Relaxed point defects in GaTaO4 (Pnc2)

Each is one defect in a periodic cell, named by the atoms that it adds and removes. Nearby atoms may have rearranged, and its site needn't be the most stable one. Unless it was free, the lattice is the bulk crystal's, which may come from another functional.

Ni in place of one Ga atom (Ga15NiO64Ta16, charge -2, atomic moments summing to 1.1 μB), loosely relaxed in r2SCAN:
96
Lattice="0 9.2737 -5.5755 0 9.2737 5.5755 9.8709 0 -5.5755" pbc="T T T"
Ni 9.867 9.271 -11.12
O 8.988 8.149 -9.547
Ta 7.459 9.268 -9.227
Ga 9.851 11.626 -8.356
O 6.565 8.009 -8.059
O 8.247 5.898 -8.049
O 8.243 10.544 -8.04
O 9.004 3.412 -6.828
O 4.068 8.032 -6.819
O 9.002 8.021 -6.802
O 5.794 10.53 -6.78
O 8.993 12.655 -6.809
Ta 7.393 6.972 -6.42
Ta 7.388 11.58 -6.398
Ga 9.864 4.647 -5.582
Ga 9.868 9.277 -5.582
Ga 4.92 9.26 -5.549
O 6.547 3.612 -5.28
O 3.318 5.668 -5.279
O 8.237 5.694 -5.277
O 6.564 8.234 -5.261
O 3.305 10.322 -5.27
O 8.247 10.316 -5.265
O 6.555 12.871 -5.28
O 8.246 14.942 -5.273
O 8.144 1.115 -5.212
O 1.721 8.166 -5.212
O 4.072 3.564 -4.04
O 8.995 3.591 -4.028
O 5.794 5.717 -4.039
O 4.094 8.248 -3.984
O 9.002 8.211 -4.032
O 0.877 10.4 -3.978
O 5.826 10.351 -4.028
O 4.056 12.835 -4.048
O 8.994 12.842 -4.032
O 5.81 14.993 -4.048
Ta 2.494 4.648 -3.636
Ta 7.374 4.633 -3.639
Ta 2.409 9.285 -3.649
Ta 7.411 9.271 -3.605
Ta 2.472 13.909 -3.623
Ta 7.395 13.919 -3.624
Ga 4.936 2.307 -2.794
Ga 0.016 6.922 -2.776
Ga 9.855 6.944 -2.788
Ga 4.932 6.973 -2.793
Ga 4.922 11.578 -2.801
Ga 4.944 16.25 -2.801
O 3.313 1.275 -2.478
O 6.565 3.35 -2.486
O 1.639 3.385 -2.501
O 3.303 5.931 -2.484
O 8.226 5.895 -2.5
O 1.624 8.008 -2.464
O 6.554 8.005 -2.477
O 3.302 10.543 -2.484
O 8.255 10.553 -2.484
O 1.619 12.652 -2.475
O 6.528 12.656 -2.505
O 3.338 15.174 -2.506
O 0.902 1.306 -1.281
O 4.067 3.396 -1.27
O 5.798 5.884 -1.269
O 8.966 7.972 -1.277
O 4.057 12.656 -1.257
O 0.863 15.142 -1.253
O 5.805 15.171 -1.255
O 0.875 5.898 -1.235
O 4.072 8.025 -1.204
O 0.863 10.531 -1.23
O 5.798 10.525 -1.246
Ta 7.405 11.6 -0.858
Ta 2.463 16.229 -0.857
Ta 2.449 2.318 -0.833
Ta 2.481 6.976 -0.82
Ta 7.416 6.961 -0.833
Ta 2.47 11.582 -0.843
Ga 4.933 4.639 -0.04
Ga 4.948 9.299 0.027
Ga 0.004 13.907 -0.007
Ga 4.932 13.912 -0.035
O 1.62 3.612 0.302
O 3.312 5.683 0.297
O 1.617 8.238 0.31
O 6.56 8.233 0.304
O 3.301 10.319 0.314
O 1.628 12.859 0.298
O 0.873 5.712 1.543
O 4.039 8.203 1.547
O 0.865 10.344 1.541
O 0.873 14.962 1.547
O 5.77 10.305 1.592
Ta 2.455 9.283 1.972
Ga 0.012 11.608 2.786
O 1.612 8 3.092

Ni in place of one Ga atom (Ga15NiO64Ta16, atomic moments summing to 1 μB), loosely relaxed in r2SCAN:
96
Lattice="0 9.2737 -5.5755 0 9.2737 5.5755 9.8709 0 -5.5755" pbc="T T T"
Ni 9.87 9.272 -11.061
O 8.993 8.177 -9.576
Ta 7.419 9.257 -9.186
Ga 9.854 11.609 -8.361
O 6.555 8.002 -8.053
O 8.244 10.548 -8.058
O 8.246 5.907 -8.048
O 8.996 3.38 -6.809
O 5.807 5.891 -6.823
O 4.05 8.026 -6.817
O 8.995 8.017 -6.812
O 5.81 10.526 -6.821
O 8.994 12.66 -6.813
Ta 7.402 6.954 -6.394
Ta 7.399 11.591 -6.396
Ga 4.932 9.277 -5.587
Ga 9.869 13.912 -5.576
O 6.566 3.591 -5.273
O 3.308 5.685 -5.277
O 8.247 5.68 -5.266
O 6.553 8.23 -5.266
O 1.56 8.287 -5.301
O 3.309 10.318 -5.265
O 8.244 10.314 -5.269
O 6.557 12.862 -5.261
O 8.242 14.947 -5.262
O 4.068 3.574 -4.043
O 8.987 3.566 -4.035
O 5.808 5.704 -4.038
O 4.026 8.189 -4.049
O 8.997 8.21 -4.028
O 0.855 10.349 -4.033
O 5.803 10.332 -4.031
O 8.998 12.848 -4.023
O 4.067 12.85 -4.026
O 5.806 14.972 -4.024
Ta 2.479 4.638 -3.613
Ta 7.398 4.645 -3.609
Ta 2.454 9.282 -3.619
Ta 7.404 9.274 -3.605
Ta 2.471 13.91 -3.61
Ta 7.399 13.909 -3.605
Ga 4.942 2.325 -2.799
Ga 0.012 6.932 -2.779
Ga 4.936 6.953 -2.793
Ga 4.941 11.59 -2.797
Ga 4.928 16.23 -2.797
O 3.324 1.281 -2.488
O 1.626 3.371 -2.49
O 6.565 3.365 -2.478
O 3.312 5.914 -2.478
O 8.251 5.917 -2.482
O 1.626 7.999 -2.486
O 6.556 7.998 -2.48
O 3.309 10.543 -2.489
O 8.245 10.553 -2.485
O 1.622 12.631 -2.485
O 6.573 12.624 -2.464
O 3.297 15.196 -2.466
O 0.889 1.275 -1.256
O 4.062 3.39 -1.256
O 0.873 10.525 -1.252
O 4.06 12.653 -1.251
O 0.879 5.888 -1.238
O 5.816 5.89 -1.248
O 4.064 8.023 -1.244
O 9 8.017 -1.226
O 5.819 10.523 -1.243
O 0.875 15.167 -1.238
Ta 2.454 2.311 -0.826
Ta 2.474 6.96 -0.82
Ta 7.42 6.967 -0.817
Ta 2.465 11.592 -0.824
Ta 7.42 11.578 -0.812
Ta 2.452 16.243 -0.816
Ga 0.003 4.636 -0.001
Ga 4.936 4.636 -0.026
Ga 0 9.274 -0.012
Ga 4.94 9.275 -0.008
Ga 4.936 13.909 -0.02
O 1.629 3.601 0.31
O 3.315 5.687 0.314
O 1.626 8.235 0.304
O 6.558 8.228 0.315
O 3.315 10.318 0.304
O 8.307 10.255 0.277
O 1.625 12.868 0.303
O 4.065 8.218 1.545
O 0.878 10.344 1.535
O 5.845 10.359 1.525
O 0.886 14.984 1.538
O 0.875 5.702 1.551
Ta 2.467 9.281 1.969
Ga 0.003 6.963 2.784
Ga 0.004 11.588 2.783
O 1.628 7.998 3.089

Ni in place of one Ga atom (Ga15NiO64Ta16, charge +2, atomic moments summing to 2.7 μB), loosely relaxed in r2SCAN:
96
Lattice="0 9.2737 -5.5755 0 9.2737 5.5755 9.8709 0 -5.5755" pbc="T T T"
O 9.01 8.175 -9.579
Ta 7.426 9.241 -9.17
Ga 9.85 11.611 -8.342
O 6.557 7.986 -8.051
O 8.254 5.886 -8.038
O 8.241 10.54 -8.046
O 9.065 3.282 -6.794
O 4.049 8.032 -6.824
O 8.993 8.004 -6.814
O 5.791 10.534 -6.839
O 8.982 12.668 -6.815
Ta 7.398 6.944 -6.386
Ta 7.394 11.593 -6.401
Ga 4.925 9.289 -5.597
Ga 9.864 13.912 -5.579
Ga 4.933 13.903 -5.523
Ni 0.001 9.267 -5.447
O 8.307 0.969 -5.27
O 6.574 3.582 -5.273
O 3.296 5.676 -5.273
O 8.255 5.66 -5.273
O 6.542 8.229 -5.271
O 1.564 8.29 -5.272
O 3.289 10.328 -5.276
O 8.241 10.312 -5.27
O 6.559 12.865 -5.252
O 8.242 14.966 -5.264
O 4.011 8.192 -4.077
O 4.06 3.556 -4.034
O 8.997 3.566 -4.03
O 5.813 5.704 -4.032
O 8.994 8.199 -4.017
O 5.79 10.335 -4.035
O 0.858 10.354 -4.008
O 4.063 12.834 -4.021
O 8.986 12.851 -4.042
O 5.807 14.972 -4.022
Ta 2.461 4.624 -3.614
Ta 7.412 4.634 -3.613
Ta 2.446 9.289 -3.596
Ta 7.389 9.271 -3.632
Ta 2.474 13.907 -3.585
Ta 7.395 13.898 -3.586
Ga 9.847 11.598 -2.862
Ga 4.959 2.293 -2.843
Ga 0.019 6.917 -2.767
Ga 4.912 6.965 -2.842
Ga 4.94 11.587 -2.788
Ga 4.93 16.219 -2.788
O 3.285 1.271 -2.468
O 1.626 3.329 -2.471
O 6.558 3.362 -2.485
O 3.313 5.896 -2.484
O 8.247 5.93 -2.469
O 1.63 7.99 -2.473
O 6.589 7.986 -2.467
O 3.314 10.544 -2.476
O 8.257 10.503 -2.472
O 1.617 12.642 -2.465
O 6.603 12.604 -2.441
O 3.269 15.2 -2.441
O 4.08 7.996 -1.263
O 4.069 12.648 -1.253
O 5.802 15.156 -1.253
O 4.101 3.41 -1.237
O 5.77 5.847 -1.236
O 0.889 5.862 -1.241
O 9.082 8.033 -1.184
O 0.879 10.525 -1.241
O 5.821 10.498 -1.249
O 0.807 15.248 -1.221
Ta 2.566 2.395 -0.828
Ta 2.476 6.94 -0.826
Ta 7.303 6.862 -0.827
Ta 7.396 11.534 -0.795
Ta 2.473 11.588 -0.811
Ta 2.473 16.27 -0.796
Ga 0.008 4.621 -0.003
Ga 4.946 9.241 -0.02
Ga 0 9.268 -0.02
Ga 4.936 13.904 -0.015
O 1.629 3.566 0.311
O 3.308 5.667 0.325
O 1.628 8.22 0.304
O 6.58 8.202 0.299
O 3.329 10.302 0.303
O 1.615 12.871 0.302
O 0.885 5.681 1.533
O 4.081 8.196 1.541
O 5.86 10.338 1.498
O 0.875 14.966 1.544
O 0.878 10.335 1.555
Ta 2.483 9.262 1.942
Ga 0.026 6.933 2.713
O 1.615 8.028 3.102
O 0.793 10.504 4.386

V in place of one Ga atom (Ga15O64Ta16V, charge +2), loosely relaxed in r2SCAN:
96
Lattice="0 9.2737 -5.5755 0 9.2737 5.5755 9.8709 0 -5.5755" pbc="T T T"
O 9.033 8.238 -9.592
Ta 7.41 9.252 -9.166
Ga 9.856 11.596 -8.353
O 8.253 5.92 -8.053
O 8.234 10.552 -8.053
O 6.557 7.999 -8.046
O 9.027 3.341 -6.833
O 5.805 5.895 -6.813
O 4.033 8.027 -6.824
O 8.998 8.015 -6.811
O 5.787 10.543 -6.835
O 8.973 12.681 -6.835
Ta 7.404 6.954 -6.381
Ta 7.391 11.602 -6.4
Ga 4.936 4.637 -5.575
Ga 4.921 9.285 -5.599
Ga 9.863 13.925 -5.606
Ga 4.937 13.912 -5.522
O 8.328 1.037 -5.262
O 6.573 3.604 -5.259
O 3.297 5.671 -5.259
O 8.261 5.673 -5.266
O 1.544 8.24 -5.264
O 6.548 8.241 -5.271
O 3.267 10.305 -5.284
O 8.245 10.324 -5.272
O 6.562 12.882 -5.259
O 8.25 14.994 -5.274
O 4.028 8.205 -4.064
O 8.979 12.876 -4.069
O 4.05 3.564 -4.02
O 8.997 3.568 -4.037
O 5.822 5.713 -4.019
O 8.998 8.211 -4.002
O 0.836 10.308 -4.02
O 5.788 10.347 -4.035
O 4.066 12.835 -4.023
O 5.805 14.987 -4.022
Ta 2.448 4.631 -3.603
Ta 7.424 4.646 -3.603
Ta 2.464 9.294 -3.59
Ta 7.388 9.294 -3.632
Ta 2.477 13.893 -3.6
Ta 7.395 13.928 -3.597
Ga 9.823 11.634 -2.891
Ga 4.96 2.295 -2.845
Ga 0.015 6.951 -2.777
Ga 4.915 6.978 -2.839
Ga 4.942 11.594 -2.781
Ga 4.93 16.227 -2.78
O 3.289 1.272 -2.477
O 1.603 3.308 -2.469
O 6.553 3.375 -2.487
O 3.319 5.9 -2.486
O 8.27 5.968 -2.469
O 1.637 7.996 -2.478
O 6.584 8.004 -2.476
O 3.313 10.549 -2.472
O 8.255 10.551 -2.488
O 1.618 12.627 -2.479
O 6.581 12.641 -2.456
O 3.29 15.18 -2.456
O 0.897 5.867 -1.261
O 4.083 8.005 -1.256
O 0.844 15.206 -1.259
O 4.079 3.401 -1.213
O 5.795 5.876 -1.213
O 0.872 10.533 -1.237
O 5.838 10.521 -1.25
O 4.065 12.653 -1.238
O 0.812 1.129 -1.101
O 9.058 8.15 -1.097
Ta 2.547 2.379 -0.848
Ta 2.48 6.946 -0.825
Ta 7.331 6.901 -0.846
Ta 2.468 11.594 -0.807
Ta 7.4 11.604 -0.819
Ta 2.47 16.216 -0.82
Ga 0.007 4.622 -0.032
Ga 0 9.275 -0.011
Ga 4.951 9.263 -0.023
O 1.62 3.554 0.3
O 3.31 5.667 0.317
O 1.625 8.224 0.303
O 6.604 8.243 0.292
O 3.322 10.307 0.304
O 1.61 12.875 0.308
O 0.894 5.673 1.504
O 4.083 8.202 1.542
O 5.845 10.344 1.507
O 0.875 14.981 1.538
O 0.874 10.338 1.574
Ta 2.484 9.255 1.943
Ga 0.05 6.913 2.68
O 1.615 7.996 3.086
V 0.001 9.278 5.541

V in place of one Ga atom (Ga15O64Ta16V, atomic moments summing to 1.9 μB), loosely relaxed in r2SCAN:
96
Lattice="0 9.2737 -5.5755 0 9.2737 5.5755 9.8709 0 -5.5755" pbc="T T T"
O 9.002 8.214 -9.594
Ta 7.393 9.291 -9.193
Ga 9.865 11.601 -8.361
O 8.249 5.916 -8.057
O 6.566 8.001 -8.061
O 8.243 10.55 -8.053
O 8.995 3.39 -6.823
O 5.815 5.889 -6.824
O 4.073 8.019 -6.82
O 9.002 8.018 -6.813
O 5.808 10.531 -6.817
O 8.993 12.661 -6.819
Ta 7.405 6.958 -6.4
Ta 7.4 11.593 -6.393
Ga 9.87 4.636 -5.586
Ga 4.939 9.274 -5.587
V 0 9.276 -5.528
O 8.186 1.068 -5.255
O 6.555 3.599 -5.267
O 3.316 5.675 -5.267
O 8.246 5.681 -5.269
O 1.683 8.208 -5.257
O 6.565 8.234 -5.269
O 3.312 10.316 -5.268
O 8.249 10.317 -5.268
O 6.56 12.873 -5.269
O 8.25 14.957 -5.265
O 4.061 3.571 -4.032
O 8.996 3.575 -4.028
O 5.811 5.705 -4.033
O 4.085 8.215 -4.016
O 8.998 8.211 -4.021
O 0.869 10.335 -4.019
O 5.812 10.345 -4.036
O 4.06 12.843 -4.036
O 8.993 12.848 -4.034
O 5.811 14.979 -4.037
Ta 2.47 4.638 -3.611
Ta 7.401 4.638 -3.611
Ta 2.479 9.258 -3.618
Ta 7.403 9.277 -3.61
Ta 2.47 13.908 -3.61
Ta 7.402 13.914 -3.61
Ga 4.93 2.322 -2.795
Ga 0.006 6.948 -2.786
Ga 4.942 6.953 -2.793
Ga 4.93 11.589 -2.802
Ga 9.868 11.599 -2.799
Ga 4.943 16.232 -2.803
O 3.307 1.274 -2.477
O 1.626 3.36 -2.482
O 6.56 3.36 -2.48
O 3.312 5.914 -2.48
O 8.247 5.915 -2.482
O 1.628 7.997 -2.479
O 6.565 8.001 -2.477
O 3.306 10.547 -2.485
O 8.245 10.556 -2.483
O 1.623 12.631 -2.482
O 6.551 12.64 -2.488
O 3.321 15.182 -2.487
O 0.874 1.261 -1.228
O 4.061 3.386 -1.246
O 0.878 5.887 -1.244
O 5.811 5.889 -1.247
O 4.063 8.015 -1.24
O 8.998 8.015 -1.227
O 0.87 10.53 -1.238
O 5.799 10.528 -1.246
O 4.057 12.658 -1.248
O 0.877 15.158 -1.249
Ta 2.469 2.322 -0.822
Ta 2.471 6.955 -0.818
Ta 7.404 6.955 -0.822
Ta 2.467 11.59 -0.825
Ta 7.393 11.603 -0.833
Ta 2.479 16.221 -0.833
Ga 4.936 4.638 -0.013
Ga 0 9.274 -0.007
Ga 4.933 9.273 -0.013
Ga 0.002 13.913 -0.011
Ga 4.936 13.911 -0.016
O 1.62 3.591 0.31
O 3.311 5.675 0.306
O 1.622 8.231 0.306
O 6.558 8.232 0.307
O 3.306 10.314 0.306
O 1.624 12.867 0.306
O 0.879 5.701 1.539
O 4.059 8.204 1.54
O 0.875 14.975 1.545
O 0.874 10.339 1.554
O 5.786 10.333 1.558
Ta 2.469 9.272 1.965
Ga 0.005 6.948 2.775
O 1.628 7.993 3.091

V in place of one Ga atom (Ga15O64Ta16V, charge -2, atomic moments summing to 1.9 μB), relaxed in r2SCAN:
96
Lattice="0 9.2737 -5.5755 0 9.2737 5.5755 9.8709 0 -5.5755" pbc="T T T"
O 8.996 8.14 -9.526
Ta 7.446 9.274 -9.231
Ga 9.85 11.637 -8.333
O 6.569 8.006 -8.056
O 8.244 5.894 -8.045
O 8.241 10.549 -8.043
O 9.002 3.398 -6.821
O 4.076 8.025 -6.813
O 9.005 8.014 -6.786
O 5.792 10.528 -6.784
O 8.995 12.661 -6.804
Ta 7.393 6.969 -6.423
Ta 7.385 11.574 -6.41
Ga 9.864 4.637 -5.581
V 0.004 9.273 -5.49
Ga 4.929 9.259 -5.548
O 6.547 3.6 -5.283
O 3.325 5.676 -5.283
O 8.236 5.685 -5.277
O 6.571 8.235 -5.261
O 3.309 10.318 -5.268
O 8.248 10.318 -5.263
O 6.559 12.87 -5.28
O 8.245 14.945 -5.268
O 8.171 1.104 -5.234
O 1.705 8.164 -5.23
O 4.075 3.566 -4.038
O 8.998 3.588 -4.026
O 5.799 5.712 -4.04
O 4.1 8.234 -3.993
O 9.005 8.212 -4.019
O 5.822 10.351 -4.022
O 4.062 12.836 -4.043
O 9.002 12.841 -4.027
O 5.809 14.985 -4.042
O 0.87 10.411 -3.948
Ta 2.419 9.276 -3.661
Ta 2.485 4.64 -3.643
Ta 7.385 4.635 -3.637
Ta 7.412 9.27 -3.612
Ta 2.464 13.907 -3.635
Ta 7.407 13.915 -3.634
Ga 4.937 2.312 -2.802
Ga 0.019 6.913 -2.759
Ga 9.859 6.942 -2.788
Ga 4.933 6.966 -2.801
Ga 4.92 11.582 -2.803
Ga 4.95 16.241 -2.804
O 3.319 1.274 -2.48
O 1.643 3.384 -2.495
O 6.565 3.351 -2.488
O 3.305 5.923 -2.49
O 8.231 5.893 -2.494
O 1.628 7.999 -2.468
O 6.556 8.002 -2.48
O 3.303 10.542 -2.479
O 8.258 10.552 -2.484
O 6.544 12.646 -2.502
O 1.627 12.655 -2.471
O 3.33 15.175 -2.503
O 0.901 1.31 -1.274
O 4.076 3.398 -1.264
O 5.797 5.877 -1.266
O 8.974 7.963 -1.272
O 5.8 15.166 -1.25
O 0.874 5.886 -1.228
O 4.08 8.019 -1.209
O 0.864 10.533 -1.208
O 5.796 10.522 -1.237
O 4.075 12.658 -1.25
O 0.869 15.149 -1.247
Ta 2.479 11.578 -0.854
Ta 7.39 11.601 -0.86
Ta 2.481 16.219 -0.866
Ta 2.471 2.319 -0.842
Ta 2.483 6.973 -0.838
Ta 7.402 6.957 -0.841
Ga 4.936 4.639 -0.031
Ga 0 9.273 -0.002
Ga 4.94 9.286 0.026
Ga 0.007 13.91 -0.008
Ga 4.935 13.911 -0.029
O 1.626 3.602 0.306
O 3.311 5.68 0.295
O 1.624 8.232 0.31
O 6.562 8.231 0.307
O 3.301 10.314 0.315
O 1.636 12.865 0.295
O 0.868 5.707 1.547
O 0.87 14.96 1.55
O 4.052 8.2 1.554
O 0.866 10.337 1.557
O 5.776 10.318 1.581
Ta 2.46 9.282 1.963
Ga 0.014 11.607 2.79
O 1.617 7.996 3.088

V in place of one Ga atom (Ga15O64Ta16V, charge -4, atomic moments summing to 3.5 μB), loosely relaxed in r2SCAN:
96
Lattice="0 9.2737 -5.5755 0 9.2737 5.5755 9.8709 0 -5.5755" pbc="T T T"
O 9.009 8.133 -9.519
Ta 7.453 9.273 -9.26
Ga 9.856 11.641 -8.321
O 8.251 5.886 -8.037
O 6.571 8.015 -8.049
O 8.25 10.542 -8.038
O 9.006 3.401 -6.813
O 4.082 8.025 -6.801
O 9.014 8.019 -6.778
O 5.779 10.526 -6.782
O 8.998 12.666 -6.798
Ta 7.393 6.97 -6.453
Ta 7.383 11.569 -6.437
Ga 9.864 4.636 -5.572
V 0.002 9.271 -5.481
Ga 4.922 9.259 -5.541
O 6.545 3.598 -5.282
O 3.321 5.676 -5.284
O 8.235 5.691 -5.269
O 6.564 8.234 -5.261
O 3.311 10.332 -5.254
O 8.249 10.324 -5.259
O 6.559 12.859 -5.275
O 8.244 14.955 -5.261
O 8.175 1.121 -5.229
O 1.714 8.159 -5.233
O 4.085 3.564 -4.028
O 9.006 3.585 -4.017
O 5.79 5.714 -4.03
O 4.1 8.23 -3.987
O 9.012 8.205 -4.008
O 5.808 10.353 -4.015
O 4.072 12.831 -4.039
O 9.012 12.84 -4.022
O 5.808 14.989 -4.039
O 0.863 10.415 -3.944
Ta 2.484 4.634 -3.667
Ta 7.385 4.635 -3.665
Ta 2.413 9.276 -3.69
Ta 2.466 13.909 -3.671
Ta 7.406 13.913 -3.658
Ta 7.41 9.27 -3.644
Ga 4.937 2.307 -2.796
Ga 9.858 6.941 -2.786
Ga 4.932 6.969 -2.796
Ga 4.919 11.582 -2.8
Ga 4.953 16.242 -2.8
Ga 0.02 6.914 -2.748
O 3.315 1.269 -2.48
O 1.636 3.392 -2.493
O 6.566 3.358 -2.487
O 3.305 5.914 -2.488
O 8.229 5.887 -2.492
O 1.624 8.017 -2.457
O 6.556 8.007 -2.477
O 3.307 10.534 -2.476
O 8.252 10.551 -2.485
O 1.628 12.669 -2.457
O 6.54 12.654 -2.494
O 3.339 15.172 -2.498
O 0.89 1.308 -1.262
O 4.084 3.404 -1.261
O 5.789 5.874 -1.26
O 8.977 7.967 -1.263
O 0.87 5.881 -1.222
O 4.09 8.021 -1.21
O 0.855 10.528 -1.203
O 5.786 10.521 -1.226
O 4.082 12.66 -1.244
O 0.853 15.148 -1.233
O 5.793 15.162 -1.243
Ta 2.471 2.314 -0.872
Ta 2.483 6.971 -0.866
Ta 7.403 6.954 -0.865
Ta 2.476 11.577 -0.887
Ta 7.389 11.6 -0.887
Ta 2.479 16.212 -0.901
Ga 4.936 4.637 -0.022
Ga 0.001 9.274 0.009
Ga 4.94 9.283 0.031
Ga 0.006 13.906 0.003
Ga 4.932 13.911 -0.029
O 1.626 3.596 0.31
O 3.321 5.701 0.311
O 1.619 8.223 0.314
O 6.563 8.225 0.307
O 3.305 10.318 0.317
O 1.635 12.858 0.303
O 0.857 5.709 1.553
O 4.074 8.196 1.559
O 0.856 10.34 1.569
O 5.778 10.322 1.585
O 0.865 14.964 1.559
Ta 2.463 9.275 1.927
Ga 0.012 11.605 2.793
O 1.617 7.992 3.086

V in place of one Ga atom (Ga15O64Ta16V, charge -3, atomic moments summing to 1.1 μB), loosely relaxed in r2SCAN:
96
Lattice="0 9.2737 -5.5755 0 9.2737 5.5755 9.8709 0 -5.5755" pbc="T T T"
O 9.019 8.143 -9.524
Ta 7.462 9.278 -9.247
Ga 9.855 11.641 -8.327
O 8.259 5.891 -8.039
O 6.58 8.016 -8.048
O 8.257 10.548 -8.033
O 9.017 3.397 -6.81
O 5.807 5.89 -6.821
O 4.079 8.036 -6.8
O 9.018 8.021 -6.78
O 5.79 10.53 -6.771
O 9 12.667 -6.789
Ta 7.406 6.974 -6.434
Ta 7.398 11.566 -6.412
V 0.008 9.274 -5.493
Ga 4.938 9.26 -5.536
O 6.553 3.599 -5.277
O 3.331 5.684 -5.283
O 8.24 5.686 -5.271
O 6.575 8.231 -5.251
O 6.572 12.869 -5.276
O 8.259 14.959 -5.256
O 8.208 1.133 -5.208
O 1.709 8.167 -5.226
O 3.329 10.345 -5.246
O 8.249 10.32 -5.248
O 4.092 3.573 -4.026
O 9.011 3.596 -4.009
O 5.798 5.713 -4.028
O 4.104 8.238 -3.988
O 9.006 8.206 -4.011
O 0.882 10.411 -3.957
O 5.834 10.351 -4.007
O 4.079 12.838 -4.038
O 9.014 12.841 -4.015
O 5.82 14.994 -4.039
Ta 2.425 9.278 -3.669
Ta 2.478 13.915 -3.65
Ta 2.497 4.638 -3.647
Ta 7.386 4.633 -3.645
Ta 7.417 9.267 -3.603
Ta 7.412 13.917 -3.636
Ga 4.944 2.313 -2.795
Ga 9.861 6.94 -2.777
Ga 4.932 6.966 -2.795
Ga 4.927 11.587 -2.792
Ga 4.96 16.248 -2.792
Ga 0.036 6.919 -2.749
O 3.323 1.285 -2.475
O 1.645 3.396 -2.486
O 6.566 3.351 -2.489
O 3.31 5.925 -2.488
O 8.228 5.892 -2.487
O 6.547 8.005 -2.467
O 3.33 10.535 -2.468
O 8.265 10.545 -2.466
O 1.63 12.666 -2.462
O 6.555 12.651 -2.486
O 3.34 15.187 -2.495
O 1.636 8.025 -2.431
O 0.908 1.308 -1.261
O 4.082 3.402 -1.256
O 5.801 5.879 -1.254
O 8.971 7.978 -1.269
O 0.88 5.887 -1.219
O 4.088 8.022 -1.199
O 0.859 10.532 -1.205
O 5.809 10.518 -1.217
O 4.085 12.665 -1.243
O 0.854 15.158 -1.235
Ta 2.478 11.576 -0.878
Ta 7.404 11.601 -0.863
Ta 2.479 16.218 -0.875
Ta 2.48 2.322 -0.84
Ta 2.482 6.984 -0.836
Ta 7.406 6.953 -0.841
Ga 0.001 4.644 0.002
Ga 4.942 4.639 -0.013
Ga 0.005 9.278 0.011
Ga 4.937 9.288 0.035
Ga 0.017 13.907 0.005
Ga 4.941 13.912 -0.031
O 1.627 3.603 0.312
O 3.329 5.695 0.31
O 1.619 8.234 0.327
O 6.567 8.233 0.312
O 3.305 10.323 0.33
O 1.648 12.868 0.302
O 0.873 5.718 1.555
O 4.059 8.201 1.566
O 0.865 10.344 1.568
O 5.783 10.312 1.592
O 0.886 14.973 1.557
Ta 2.466 9.284 1.957
Ga 0.025 11.611 2.804
O 1.618 8.002 3.1

V in place of one Ga atom (Ga15O64Ta16V, charge -1, atomic moments summing to 2.7 μB), loosely relaxed in r2SCAN:
96
Lattice="0 9.2737 -5.5755 0 9.2737 5.5755 9.8709 0 -5.5755" pbc="T T T"
O 8.986 8.159 -9.547
Ta 7.432 9.274 -9.212
Ga 9.859 11.622 -8.348
O 6.567 8.003 -8.059
O 8.244 5.9 -8.047
O 8.244 10.55 -8.048
O 8.995 3.398 -6.822
O 4.077 8.023 -6.818
O 9.002 8.012 -6.797
O 5.803 10.526 -6.799
O 8.994 12.659 -6.81
Ta 7.4 6.96 -6.407
Ta 7.393 11.582 -6.397
Ga 9.869 4.634 -5.582
Ga 4.932 9.266 -5.565
V 0.001 9.274 -5.508
O 8.176 1.077 -5.252
O 6.55 3.597 -5.276
O 3.321 5.678 -5.275
O 8.241 5.681 -5.273
O 1.696 8.197 -5.254
O 6.566 8.23 -5.264
O 3.311 10.319 -5.267
O 8.248 10.314 -5.265
O 6.556 12.866 -5.274
O 8.24 14.94 -5.268
O 4.067 3.57 -4.043
O 8.994 3.582 -4.029
O 5.804 5.705 -4.043
O 4.087 8.226 -4.003
O 8.999 8.209 -4.027
O 5.819 10.344 -4.03
O 0.884 10.391 -3.972
O 4.062 12.843 -4.039
O 8.998 12.843 -4.029
O 5.81 14.98 -4.039
Ta 2.483 4.642 -3.622
Ta 7.389 4.634 -3.621
Ta 2.438 9.276 -3.638
Ta 7.409 9.272 -3.603
Ta 2.47 13.908 -3.622
Ta 7.402 13.915 -3.621
Ga 4.936 2.317 -2.798
Ga 0.011 6.928 -2.773
Ga 9.864 6.946 -2.79
Ga 4.935 6.959 -2.798
Ga 4.927 11.584 -2.804
Ga 4.945 16.238 -2.804
O 3.318 1.278 -2.482
O 1.635 3.381 -2.494
O 6.564 3.352 -2.484
O 3.308 5.922 -2.484
O 8.238 5.895 -2.493
O 1.628 7.998 -2.473
O 6.555 7.997 -2.482
O 3.305 10.545 -2.484
O 8.25 10.552 -2.483
O 1.628 12.648 -2.472
O 6.55 12.635 -2.498
O 3.322 15.186 -2.498
O 0.893 1.309 -1.264
O 4.067 3.395 -1.264
O 5.806 5.879 -1.265
O 8.98 7.966 -1.261
O 4.062 12.659 -1.251
O 5.809 15.162 -1.252
O 0.877 5.889 -1.235
O 4.068 8.021 -1.222
O 0.868 10.535 -1.222
O 5.796 10.525 -1.242
O 0.877 15.15 -1.248
Ta 2.461 2.314 -0.833
Ta 2.477 6.966 -0.822
Ta 7.41 6.963 -0.833
Ta 2.471 11.587 -0.832
Ta 7.395 11.598 -0.839
Ta 2.477 16.224 -0.839
Ga 4.936 4.637 -0.031
Ga 0 9.274 -0.004
Ga 4.939 9.282 0.01
Ga 0.002 13.915 -0.007
Ga 4.936 13.911 -0.024
O 1.63 3.609 0.306
O 3.315 5.683 0.301
O 1.623 8.234 0.309
O 6.56 8.229 0.308
O 3.305 10.318 0.311
O 1.63 12.868 0.301
O 0.874 5.706 1.546
O 4.053 8.206 1.546
O 0.873 10.34 1.548
O 0.877 14.968 1.546
O 5.785 10.323 1.572
Ta 2.463 9.278 1.971
Ga 0.008 11.602 2.786
O 1.623 7.996 3.092
